Relaxed structures from a DFT study of N on O's site in amorphous InGaZnO4

They can include metastable forms and reference structures, such as a clean host or a free molecule. Learned potentials proposed many of the starting structures, and made any amorphous part.

A periodic cell (Ga24In24NO95Zn24, charge +1), relaxed in r2SCAN:
168
Lattice="12.855 0 0 0 12.855 0 0 0 12.855" pbc="T T T"
O 5.395 7.514 0.141
O 8.242 7.448 0.425
O 0.846 7.826 0.438
In 2.858 7.992 0.41
O 11.195 8.643 0.392
O 2.976 10.056 0.574
O 0.874 4.019 0.904
Zn 4.732 10.857 0.881
In 7.886 11.545 0.918
O 0.192 10.942 1.034
Ga 5.824 0.802 1.113
Zn 11.189 10.499 1.132
Zn 8.035 3.415 1.236
In 5.019 5.742 1.25
Ga 6.612 8.526 1.276
Ga 10.245 0.986 1.404
Zn 0.657 0.558 1.513
Zn 2.443 3.086 1.55
In 11.762 4.089 1.502
O 11.2 6.012 1.649
O 4.293 1.759 1.766
O 9.958 2.841 1.775
Zn 9.433 6.707 1.816
Zn 12.382 7.459 1.757
O 6.572 4.565 1.885
O 6.077 12.066 2.044
O 6.981 1.939 2.133
O 3.415 6.928 2.098
O 7.93 9.717 2.072
O 2.172 12.294 2.133
O 11.745 0.396 2.213
O 5.243 9.495 2.27
O 9.006 12.785 2.291
O 3.721 4.319 2.557
O 6.226 7.087 2.764
In 1.322 10.518 2.773
O 1.561 1.948 3.026
O 10.574 10.534 3.022
In 5.468 3.1 3.053
O 8.835 5.291 3.16
O 0.27 8.544 3.22
In 3.258 0.692 3.33
O 9.967 7.847 3.404
Ga 9.113 9.456 3.421
Ga 2.983 5.697 3.455
Zn 4.596 8.166 3.529
Zn 7.929 0.906 3.576
Ga 7.073 5.671 3.625
O 11.943 3.757 3.71
In 6.165 10.815 3.711
O 2.702 9.346 3.844
Zn 11.098 12.312 3.831
Zn 10.145 2.852 3.892
O 1.216 6.013 3.851
Zn 11.724 9.408 4.188
Ga 1.66 7.872 4.335
O 12.836 11.173 4.402
O 4.295 12.031 4.426
O 4.405 2.034 4.589
O 6.115 4.429 4.638
O 11.125 1.271 4.73
In 0.244 1.98 4.66
O 8.458 2.435 4.651
Ga 0.052 4.933 4.791
In 9.799 6.243 4.754
O 3.548 6.912 4.78
O 8.016 9.897 4.825
O 7.018 12.532 4.858
O 5.333 9.402 5.101
Zn 3.62 10.399 5.238
O 7.766 6.729 5.317
O 11.685 5.982 5.662
In 5.308 0.501 5.755
Zn 4.831 3.615 5.862
O 0.896 3.706 5.889
O 10.931 8.907 5.856
O 10.047 11.865 5.929
O 1.004 0.591 6.012
Zn 8.162 11.52 6.037
O 1.206 7.996 6.109
In 6.969 8.556 6.124
Ga 0.634 11.681 6.053
O 9.325 4.845 6.428
Zn 10.514 0.876 6.549
O 2.211 10.851 6.48
In 7.902 2.931 6.56
Zn 12.229 7.693 6.573
O 3.553 4.705 6.685
Ga 10.737 10.441 6.842
O 5.851 2.266 6.87
In 4.001 6.757 6.907
Ga 7.756 5.844 7.083
Ga 1.996 9.217 7.24
Ga 2.129 3.752 7.337
O 6.063 6.955 7.317
O 8.72 1.159 7.374
O 12.404 10.952 7.42
O 3.877 8.98 7.456
O 7.167 10.318 7.469
O 11.819 1.815 7.618
Zn 10.854 5.277 7.561
O 4.805 12.634 7.619
O 2.636 2.092 7.885
Zn 0.855 1.131 7.952
O 7.354 4.31 8.096
O 8.525 7.233 8.081
In 5.136 10.682 8.189
O 11.781 6.934 8.275
O 9.807 9.975 8.337
In 4.618 1.768 8.572
O 2.781 6.827 8.584
O 1.156 8.957 8.836
O 1.215 4.367 8.877
Ga 8.55 1.068 9.185
Ga 11.409 2.652 9.172
Zn 6.95 7.37 9.228
In 10.139 7.997 9.171
Ga 8.234 10.588 9.169
O 11.192 4.497 9.288
In 0.903 6.467 9.342
O 0.979 12.498 9.278
In 12.693 10.546 9.564
In 3.192 8.608 9.727
Zn 2.751 12.091 9.728
O 6.869 1.63 9.771
O 4.79 3.491 9.799
O 3.797 10.562 9.798
O 9.767 2.21 9.911
O 6.491 11.158 9.859
O 8.944 12.237 9.924
O 0.001 2.063 10.139
In 6.83 3.838 10.132
O 5.393 8.193 10.061
O 4.092 0.639 10.291
N 1.737 4.556 10.331
O 8.223 9.069 10.351
O 6.671 5.938 10.617
O 11.274 9.112 10.552
Ga 11.165 5.467 10.92
O 11.783 12.008 10.87
In 6.053 -0.001 10.982
Ga 0.25 0.434 11.03
Ga 3.477 3.995 10.978
O 9.733 6.647 10.952
O 12.577 6.662 11.022
Zn 6.277 9.563 11.066
Ga 5.016 6.738 11.315
O 3.189 7.351 11.341
O 0.918 9.749 11.286
Ga 10.08 12.292 11.425
O 1.939 12.43 11.728
Zn 9.75 2.796 11.774
In 0.624 3.307 11.789
Ga 12.578 8.373 11.889
Ga 3.275 0.851 12.027
O 8.122 3.925 12.043
Zn 8.149 5.939 11.955
In 9.501 8.771 12.046
O 11.312 4.03 12.095
O 4.461 5.085 12.127
O 2.887 2.623 12.224
O 10.035 0.971 12.436
O 7.185 0.409 12.644
Ga 1.526 10.839 12.62
O 0.266 1.372 12.662
O 9.628 10.932 12.651
O 4.628 12.693 12.728
O 6.475 10.111 12.821

A periodic cell (Ga24In24NO95Zn24, charge +1), relaxed in HSE06:
168
Lattice="12.855 0 0 0 12.855 0 0 0 12.855" pbc="T T T"
O 5.433 7.498 0.142
O 8.27 7.428 0.406
O 0.839 7.799 0.417
In 2.834 7.988 0.397
O 11.194 8.645 0.381
O 2.996 10.038 0.544
O 0.848 4.001 0.899
Zn 4.746 10.841 0.863
In 7.884 11.534 0.913
Ga 5.823 0.79 1.121
Zn 11.186 10.504 1.132
O 0.205 10.905 1.051
Zn 8.008 3.405 1.212
In 5.021 5.749 1.244
Ga 6.622 8.528 1.268
Ga 10.223 0.981 1.395
Zn 0.643 0.559 1.523
In 11.75 4.095 1.502
Zn 2.418 3.099 1.575
O 11.208 6.008 1.695
O 4.288 1.746 1.778
O 9.964 2.837 1.773
Zn 9.444 6.724 1.83
Zn 12.39 7.46 1.753
O 6.552 4.562 1.883
O 7.984 9.681 1.994
O 6.087 12.057 2.047
O 6.959 1.946 2.135
O 3.418 6.933 2.074
O 11.719 0.355 2.174
O 2.148 12.284 2.166
O 5.279 9.503 2.279
O 8.979 12.793 2.28
O 3.708 4.331 2.556
O 6.218 7.081 2.763
In 1.289 10.525 2.805
O 1.554 1.938 3.047
In 5.444 3.104 3.042
O 10.56 10.534 3.026
O 8.82 5.316 3.168
O 0.259 8.543 3.233
In 3.252 0.694 3.324
Ga 2.983 5.719 3.443
O 9.956 7.862 3.435
Ga 9.092 9.464 3.402
Zn 4.595 8.173 3.515
Zn 7.912 0.913 3.578
Ga 7.059 5.665 3.615
O 11.959 3.747 3.711
In 6.122 10.843 3.726
O 2.684 9.345 3.828
Zn 11.123 12.307 3.822
Zn 10.165 2.825 3.891
O 1.222 6.019 3.861
Zn 11.69 9.389 4.184
Ga 1.651 7.878 4.343
O 12.821 11.168 4.422
O 4.28 12.046 4.43
O 4.403 2.033 4.583
O 6.104 4.422 4.619
O 11.159 1.258 4.728
In 0.263 1.99 4.694
O 8.479 2.423 4.671
Ga 0.046 4.938 4.783
In 9.779 6.247 4.758
O 3.547 6.918 4.777
O 7.963 9.906 4.779
O 6.992 12.543 4.869
O 5.308 9.415 5.097
Zn 3.592 10.406 5.221
O 7.758 6.747 5.33
O 11.672 5.983 5.641
In 5.291 0.514 5.758
Zn 4.832 3.617 5.858
O 0.896 3.723 5.896
O 10.945 8.923 5.879
O 1.003 0.579 6.019
Zn 8.146 11.504 6.018
O 10.025 11.86 5.964
O 1.207 8.002 6.115
In 6.933 8.563 6.1
Ga 0.622 11.674 6.07
O 9.318 4.861 6.426
Zn 10.514 0.878 6.548
O 2.193 10.833 6.471
In 7.893 2.93 6.561
Zn 12.227 7.682 6.569
O 3.557 4.713 6.693
O 5.84 2.264 6.877
In 4 6.759 6.902
Ga 10.738 10.447 6.865
Ga 7.76 5.855 7.083
Ga 2.132 3.764 7.343
O 6.056 6.968 7.305
Ga 2.004 9.209 7.252
O 8.734 1.2 7.389
O 12.394 10.972 7.449
O 3.884 8.982 7.46
O 7.151 10.298 7.464
O 11.831 1.81 7.621
Zn 10.847 5.285 7.562
O 4.802 12.636 7.611
O 2.639 2.103 7.876
Zn 0.864 1.117 7.96
O 7.343 4.312 8.078
O 8.533 7.204 8.116
In 5.145 10.695 8.188
O 11.786 6.935 8.277
O 9.787 9.953 8.333
In 4.601 1.766 8.57
O 2.763 6.845 8.563
O 1.251 4.376 8.902
O 1.184 8.987 8.857
Ga 8.567 1.076 9.192
Ga 11.424 2.647 9.169
Zn 6.94 7.35 9.221
In 10.145 7.994 9.175
Ga 8.24 10.588 9.175
O 11.209 4.489 9.277
In 0.913 6.462 9.349
O 0.999 12.495 9.299
In 12.707 10.55 9.581
In 3.221 8.599 9.713
O 6.894 1.637 9.788
O 4.793 3.47 9.812
O 3.819 10.547 9.786
Zn 2.767 12.074 9.765
O 9.79 2.208 9.91
O 6.503 11.181 9.851
O 8.96 12.241 9.913
In 6.824 3.835 10.113
O 5.406 8.183 10.068
O 0.003 2.062 10.151
O 4.11 0.638 10.293
N 1.746 4.539 10.33
O 8.231 9.089 10.372
O 11.276 9.113 10.542
O 6.666 5.916 10.61
Ga 11.179 5.466 10.9
O 9.752 6.643 10.935
O 11.789 12.017 10.866
In 6.065 0.014 10.983
Ga 0.263 0.431 11.03
Ga 3.483 3.995 10.987
O 12.582 6.668 11.002
Zn 6.292 9.575 11.051
Ga 5.03 6.741 11.325
O 3.213 7.372 11.341
O 0.898 9.763 11.307
Ga 10.086 12.293 11.421
O 1.957 12.423 11.741
Zn 9.763 2.802 11.765
In 0.631 3.304 11.787
Zn 8.163 5.934 11.928
Ga 12.57 8.377 11.881
Ga 3.282 0.857 12.028
O 8.122 3.916 12.034
O 11.322 4.043 12.091
O 4.455 5.098 12.129
In 9.502 8.774 12.051
O 2.897 2.624 12.223
O 10.031 0.971 12.431
Ga 1.535 10.836 12.638
O 9.63 10.94 12.644
O 7.179 0.392 12.651
O 0.304 1.367 12.655
O 4.636 12.708 12.727
O 6.465 10.114 12.813

A periodic cell (Ga24In24NO95Zn24, net moment 1 μB), relaxed in r2SCAN:
168
Lattice="12.855 0 0 0 12.855 0 0 0 12.855" pbc="T T T"
O 5.442 7.517 0.173
O 11.251 8.651 0.348
O 8.252 7.454 0.449
O 0.859 7.8 0.413
In 2.872 7.943 0.445
O 3.011 10.008 0.52
Zn 4.756 10.822 0.882
In 7.938 11.552 0.94
O 0.834 4 1.016
O 0.206 11.013 1.022
Ga 5.859 0.771 1.135
Zn 11.225 10.458 1.133
Zn 8.005 3.366 1.186
In 5.126 5.764 1.339
Ga 6.659 8.549 1.272
Zn 0.703 0.458 1.469
Ga 10.305 1.023 1.475
In 11.686 4.132 1.5
O 11.159 6.067 1.526
Zn 2.451 3.079 1.597
Zn 12.373 7.481 1.732
O 4.368 1.715 1.815
O 9.899 2.857 1.76
Zn 9.393 6.676 1.872
O 6.646 4.54 1.959
O 3.482 6.907 2.119
O 7.943 9.742 2.121
O 6.138 12.043 2.067
O 2.278 12.22 2.091
O 7.024 1.904 2.152
O 5.271 9.47 2.275
O 11.833 0.553 2.352
O 9.089 12.78 2.369
O 3.756 4.289 2.585
O 6.301 7.058 2.83
In 1.33 10.524 2.781
O 1.582 1.828 2.898
O 10.587 10.518 3.015
In 5.511 3.067 3.097
O 0.273 8.577 3.18
In 3.292 0.654 3.332
O 8.915 5.234 3.282
O 9.948 7.829 3.41
Ga 3.004 5.67 3.469
Zn 4.636 8.138 3.55
Ga 9.131 9.446 3.46
Zn 7.942 0.889 3.624
O 11.804 3.798 3.633
Ga 7.135 5.633 3.722
O 1.229 6.057 3.73
In 6.199 10.79 3.73
O 2.724 9.336 3.81
Zn 10.947 12.331 3.84
Zn 9.965 3.036 3.899
Zn 11.763 9.433 4.209
Ga 1.667 7.872 4.302
In 0.088 1.88 4.369
O 12.826 11.2 4.362
O 4.332 12.011 4.441
O 4.414 2.006 4.621
Ga 0.069 4.92 4.626
O 10.94 1.347 4.711
O 8.321 2.476 4.694
O 6.095 4.415 4.681
In 9.88 6.286 4.836
O 3.534 6.911 4.782
O 8.036 9.859 4.877
O 7.017 12.528 4.911
O 5.362 9.371 5.094
Zn 3.643 10.365 5.221
O 1.078 3.556 5.308
O 7.816 6.678 5.388
O 11.826 6.062 5.521
In 5.288 0.482 5.817
O 0.866 0.653 5.919
Zn 4.769 3.627 5.873
O 10.968 8.907 5.858
O 10.03 11.873 5.895
Ga 0.609 11.727 6.012
O 1.231 8.084 6.069
Zn 8.147 11.488 6.085
In 6.962 8.509 6.182
O 2.214 10.936 6.401
Zn 10.481 0.912 6.546
O 9.534 4.898 6.52
In 7.809 2.884 6.622
O 3.462 4.72 6.638
Zn 12.304 7.691 6.625
Ga 10.733 10.45 6.821
In 3.922 6.766 6.928
O 5.744 2.282 6.96
Ga 1.883 3.815 6.979
Ga 7.965 5.808 7.139
Ga 2.012 9.314 7.2
O 5.982 6.933 7.297
O 8.685 1.137 7.413
O 3.865 9.02 7.42
O 12.374 11.036 7.395
Zn 11.319 5.164 7.499
O 7.132 10.331 7.494
O 11.76 1.83 7.657
O 0.513 4.799 7.685
O 4.68 12.652 7.67
Zn 0.787 1.166 7.874
O 2.434 2.295 7.879
O 7.4 4.312 8.117
O 8.409 7.339 8.088
In 5.096 10.679 8.227
O 11.691 6.99 8.263
O 9.79 10.008 8.319
In 4.381 1.849 8.576
O 2.733 6.851 8.631
O 1.182 9.141 8.78
Zn 6.76 7.308 9.135
In 10.104 7.999 9.141
Ga 8.574 1.062 9.231
Ga 11.416 2.675 9.222
Ga 8.227 10.601 9.19
O 0.993 12.562 9.248
In 0.957 6.005 9.301
O 11.18 4.495 9.377
In 12.669 10.56 9.536
Zn 2.742 12.066 9.715
O 6.92 1.657 9.834
In 3.035 8.6 9.806
O 3.768 10.529 9.838
O 4.75 3.46 9.919
O 6.473 11.176 9.873
O 9.818 2.144 9.986
O 8.942 12.233 9.976
O 5.351 8.205 10.102
O 0.049 2.135 10.167
In 6.808 3.819 10.156
O 4.061 0.659 10.307
O 8.25 9.121 10.392
O 11.293 9.097 10.529
O 6.657 5.927 10.601
N 1.823 4.525 10.67
O 11.795 12.029 10.836
In 6.058 0.034 10.977
Ga 0.28 0.449 10.974
Ga 11.166 5.482 10.956
O 12.643 6.6 10.962
O 9.742 6.671 10.983
Zn 6.304 9.553 11.072
Ga 3.548 3.962 11.231
O 0.954 9.712 11.26
Ga 5.035 6.743 11.359
O 3.204 7.274 11.384
Ga 10.108 12.301 11.455
O 1.945 12.39 11.714
Zn 9.751 2.782 11.819
Ga 12.618 8.313 11.814
In 0.595 3.273 11.923
Zn 8.145 5.96 11.938
O 8.117 3.93 12.042
In 9.539 8.763 12.04
Ga 3.281 0.786 12.069
O 11.3 4.027 12.142
O 4.601 5.068 12.25
O 2.929 2.546 12.38
O 10.073 0.955 12.509
O 0.264 1.306 12.65
Ga 1.543 10.795 12.607
O 7.208 0.402 12.657
O 9.671 10.937 12.681
O 4.665 12.65 12.732
O 6.526 10.109 12.832

A periodic cell (Ga24In24NO95Zn24, net moment 1 μB), relaxed in HSE06:
168
Lattice="12.855 0 0 0 12.855 0 0 0 12.855" pbc="T T T"
O 5.503 7.495 0.171
O 11.248 8.65 0.339
O 8.27 7.442 0.425
O 0.84 7.756 0.388
In 2.833 7.933 0.429
O 3.012 9.986 0.516
Zn 4.761 10.798 0.863
In 7.936 11.546 0.928
O 0.804 3.978 1.013
O 0.21 10.981 1.042
Ga 5.859 0.751 1.149
Zn 11.215 10.463 1.13
Zn 7.991 3.362 1.188
Ga 6.682 8.576 1.221
In 5.154 5.779 1.349
Zn 0.678 0.463 1.482
Ga 10.267 1.016 1.456
In 11.668 4.136 1.501
Zn 2.426 3.088 1.615
O 11.159 6.061 1.594
Zn 12.374 7.483 1.731
O 4.367 1.691 1.829
O 9.898 2.853 1.759
Zn 9.389 6.694 1.882
O 6.627 4.52 1.97
O 8.007 9.708 2.026
O 3.492 6.911 2.079
O 6.15 12.024 2.071
O 2.247 12.219 2.111
O 7.002 1.901 2.162
O 11.79 0.508 2.295
O 5.321 9.464 2.272
O 9.053 12.785 2.349
O 3.745 4.293 2.594
In 1.303 10.534 2.805
O 1.57 1.826 2.926
O 6.271 7.01 2.883
O 10.571 10.526 3.017
In 5.487 3.061 3.087
O 0.264 8.585 3.19
In 3.28 0.652 3.322
O 8.899 5.256 3.292
Ga 2.999 5.698 3.432
O 9.927 7.85 3.429
Ga 9.107 9.461 3.437
Zn 4.647 8.137 3.534
Zn 7.916 0.879 3.626
O 11.824 3.788 3.629
O 1.232 6.071 3.701
In 6.152 10.81 3.745
Ga 7.129 5.608 3.758
O 2.705 9.338 3.788
Zn 10.992 12.331 3.827
Zn 10.006 2.988 3.911
Zn 11.735 9.432 4.197
Ga 1.657 7.881 4.308
In 0.13 1.907 4.432
O 12.81 11.214 4.377
O 4.307 12.017 4.435
O 4.398 1.998 4.617
Ga 0.067 4.943 4.593
O 11.005 1.326 4.713
O 8.374 2.431 4.726
O 6.134 4.343 4.697
In 9.896 6.29 4.817
O 3.51 6.92 4.762
O 7.974 9.863 4.824
O 6.974 12.537 4.931
O 5.332 9.377 5.086
Zn 3.612 10.363 5.203
O 1.06 3.598 5.337
O 7.834 6.66 5.435
O 11.851 6.111 5.465
In 5.241 0.48 5.819
O 0.889 0.65 5.943
Zn 4.749 3.628 5.865
O 10.976 8.941 5.863
O 10.003 11.873 5.919
Ga 0.593 11.734 6.027
O 1.244 8.093 6.082
Zn 8.125 11.469 6.067
In 6.927 8.494 6.153
O 2.19 10.931 6.381
Zn 10.467 0.919 6.543
O 9.637 4.926 6.506
In 7.739 2.836 6.605
O 3.461 4.74 6.63
Zn 12.298 7.707 6.617
Ga 10.732 10.466 6.836
In 3.885 6.789 6.899
O 5.698 2.27 6.974
Ga 1.887 3.848 6.993
Ga 8.102 5.776 7.151
Ga 2.003 9.333 7.214
O 5.909 6.997 7.262
O 8.678 1.155 7.423
O 3.851 9.052 7.437
O 12.37 11.047 7.42
Zn 11.371 5.198 7.514
O 7.115 10.31 7.481
O 11.764 1.825 7.66
O 0.547 4.845 7.723
O 4.656 12.651 7.665
Zn 0.793 1.168 7.895
O 2.429 2.325 7.888
O 7.433 4.295 8.078
O 8.386 7.296 8.137
O 11.644 7.029 8.243
In 5.108 10.695 8.22
O 9.765 9.997 8.304
In 4.35 1.845 8.59
O 2.751 6.86 8.631
O 1.229 9.186 8.816
Zn 6.681 7.227 9.075
In 10.081 8.01 9.144
Ga 8.585 1.068 9.235
Ga 11.419 2.674 9.216
Ga 8.234 10.61 9.188
O 1.018 12.566 9.269
O 11.191 4.489 9.373
In 1.034 5.983 9.358
In 12.677 10.558 9.559
In 3.102 8.6 9.777
O 3.815 10.525 9.848
Zn 2.757 12.043 9.755
O 6.939 1.657 9.851
O 4.76 3.438 9.939
O 6.491 11.203 9.856
O 9.822 2.157 9.976
O 8.962 12.24 9.961
In 6.817 3.802 10.137
O 5.367 8.184 10.113
O 0.04 2.137 10.177
O 4.073 0.659 10.32
O 8.274 9.155 10.41
O 11.289 9.099 10.519
O 6.639 5.887 10.581
N 1.85 4.5 10.711
O 11.8 12.042 10.826
Ga 11.18 5.49 10.929
O 12.653 6.608 10.927
In 6.062 0.038 10.981
Ga 0.292 0.448 10.97
O 9.758 6.674 10.975
Zn 6.331 9.557 11.036
Ga 3.579 3.936 11.27
O 0.92 9.73 11.29
Ga 5.046 6.739 11.373
O 3.225 7.302 11.381
Ga 10.115 12.306 11.447
O 1.963 12.377 11.73
Zn 9.757 2.798 11.805
Ga 12.607 8.317 11.803
In 0.582 3.266 11.928
Zn 8.15 5.959 11.899
O 8.114 3.926 12.033
In 9.545 8.767 12.041
Ga 3.287 0.778 12.084
O 11.308 4.05 12.139
O 4.592 5.084 12.273
O 2.956 2.534 12.408
O 10.066 0.964 12.491
O 0.308 1.301 12.637
Ga 1.544 10.793 12.63
O 7.196 0.388 12.662
O 9.675 10.95 12.671
O 4.671 12.647 12.737
O 6.513 10.12 12.804

A periodic cell (Ga24In24NO95Zn24, charge -1), relaxed in r2SCAN:
168
Lattice="12.855 0 0 0 12.855 0 0 0 12.855" pbc="T T T"
O 5.538 7.511 0.205
O 8.272 7.414 0.431
O 0.801 7.583 0.414
O 11.286 8.654 0.359
In 2.797 7.824 0.486
O 2.932 9.902 0.678
Zn 4.688 10.81 0.904
In 7.918 11.606 0.878
O 0.815 3.826 1.012
O 0.248 10.978 0.984
Zn 7.924 3.299 1.128
Ga 6.691 8.668 1.139
Zn 11.25 10.501 1.095
Ga 5.75 0.738 1.172
Ga 10.255 1.065 1.432
In 5.251 5.768 1.41
Zn 0.786 0.469 1.493
In 11.695 4.142 1.467
Zn 2.559 3.023 1.567
O 11.127 6.055 1.618
O 9.866 2.892 1.709
Zn 12.324 7.491 1.779
Zn 9.348 6.65 1.903
O 8.093 9.717 1.892
O 11.847 0.554 2.134
O 4.366 1.615 2.053
O 6.702 4.479 2.099
O 3.548 6.877 2.125
O 6.148 12.006 2.068
O 7.001 1.86 2.157
O 2.313 12.222 2.162
O 5.361 9.448 2.276
O 9.079 12.793 2.313
O 3.816 4.257 2.661
In 1.405 10.479 2.732
O 1.571 1.845 2.921
O 6.256 6.911 3.044
O 10.607 10.548 2.977
In 5.524 3 3.2
O 0.288 8.587 3.179
O 8.982 5.21 3.424
O 9.88 7.866 3.374
Ga 9.115 9.509 3.378
In 3.204 0.647 3.515
Ga 3.024 5.657 3.459
Zn 7.965 0.87 3.622
O 11.789 3.808 3.617
O 1.246 6.059 3.635
Zn 4.683 8.114 3.558
Zn 11.048 12.348 3.731
Zn 9.845 3.315 3.804
O 2.755 9.312 3.825
In 6.125 10.846 3.775
Ga 7.177 5.543 3.884
Zn 11.78 9.477 4.192
Ga 1.674 7.857 4.309
O 12.838 11.224 4.293
In 0.07 1.953 4.366
O 4.306 11.987 4.541
O 11.014 1.231 4.648
Ga 0.061 4.971 4.555
O 8.47 2.386 4.722
O 4.358 2.015 4.76
O 3.483 6.905 4.782
O 7.984 9.896 4.774
O 6.278 4.209 4.883
In 9.965 6.438 4.888
O 6.959 12.589 4.949
O 5.382 9.348 5.072
O 1.025 3.623 5.332
Zn 3.643 10.294 5.3
O 11.939 6.214 5.414
O 7.884 6.638 5.488
O 0.915 0.677 5.841
O 10.952 8.926 5.812
In 5.221 0.47 5.941
O 9.964 11.869 5.906
Zn 4.721 3.631 5.963
Ga 0.561 11.764 5.958
O 1.239 8.119 6.078
Zn 8.102 11.499 6.067
In 6.969 8.476 6.156
O 2.158 11.001 6.367
Zn 10.407 0.934 6.466
In 7.678 2.861 6.54
O 9.757 4.959 6.509
O 3.446 4.776 6.678
Zn 12.332 7.741 6.683
Ga 10.697 10.457 6.798
In 3.826 6.854 6.918
Ga 1.858 3.876 6.984
O 5.679 2.274 7.069
Ga 8.238 5.759 7.207
O 5.848 7.034 7.236
Ga 1.974 9.4 7.193
O 3.824 9.123 7.266
O 8.62 1.144 7.384
O 12.338 11.07 7.361
Zn 11.469 5.211 7.546
O 7.147 10.322 7.481
O 11.731 1.787 7.658
O 0.601 4.964 7.733
Zn 0.78 1.171 7.767
O 2.407 2.307 7.792
O 4.59 12.624 7.778
O 7.496 4.299 8.078
O 8.315 7.347 8.124
O 11.438 7.069 8.159
In 5.119 10.634 8.219
O 9.808 10.042 8.341
In 4.289 1.945 8.682
O 2.77 6.963 8.697
O 1.145 9.221 8.754
Zn 6.582 7.177 9.031
Ga 8.479 1.058 9.203
Ga 11.3 2.609 9.214
In 9.996 8.041 9.189
Ga 8.246 10.653 9.201
O 1.02 12.639 9.171
O 11.222 4.44 9.351
In 1.336 5.735 9.544
In 12.595 10.518 9.515
Zn 2.796 12.082 9.597
O 6.834 1.599 9.839
O 3.783 10.501 9.803
O 9.605 2.301 9.906
O 4.832 3.53 9.95
In 2.888 8.659 9.943
O 6.493 11.228 9.865
O 9.032 12.271 9.935
In 6.879 3.782 10.138
O 5.349 8.189 10.126
O 3.925 0.728 10.371
O 8.304 9.19 10.433
O 12.489 1.983 10.462
N 1.996 4.134 10.619
O 6.682 5.905 10.567
O 11.31 9.073 10.558
Ga 0.412 0.358 10.909
Ga 11.203 5.477 10.871
O 12.697 6.549 10.852
O 11.902 11.942 10.934
In 5.887 0.043 11.009
O 9.777 6.664 10.983
Zn 6.321 9.556 11.007
O 1.055 9.481 11.254
Ga 3.652 3.907 11.368
Ga 5.075 6.744 11.396
O 3.23 7.256 11.43
Ga 10.175 12.316 11.424
O 2.018 12.091 11.539
Zn 9.775 2.826 11.775
Ga 12.619 8.192 11.799
In 0.608 3.293 11.859
Zn 8.161 5.959 11.896
O 8.11 3.924 12.052
O 11.307 4.071 12.136
In 9.557 8.78 12.094
Ga 3.049 0.786 12.163
O 4.697 5.112 12.327
O 10.132 0.996 12.443
O 1.084 1.238 12.518
O 3.427 2.548 12.639
Ga 1.549 10.663 12.565
O 7.092 0.428 12.655
O 9.694 10.985 12.656
O 6.46 10.182 12.761
O 4.517 12.63 12.792
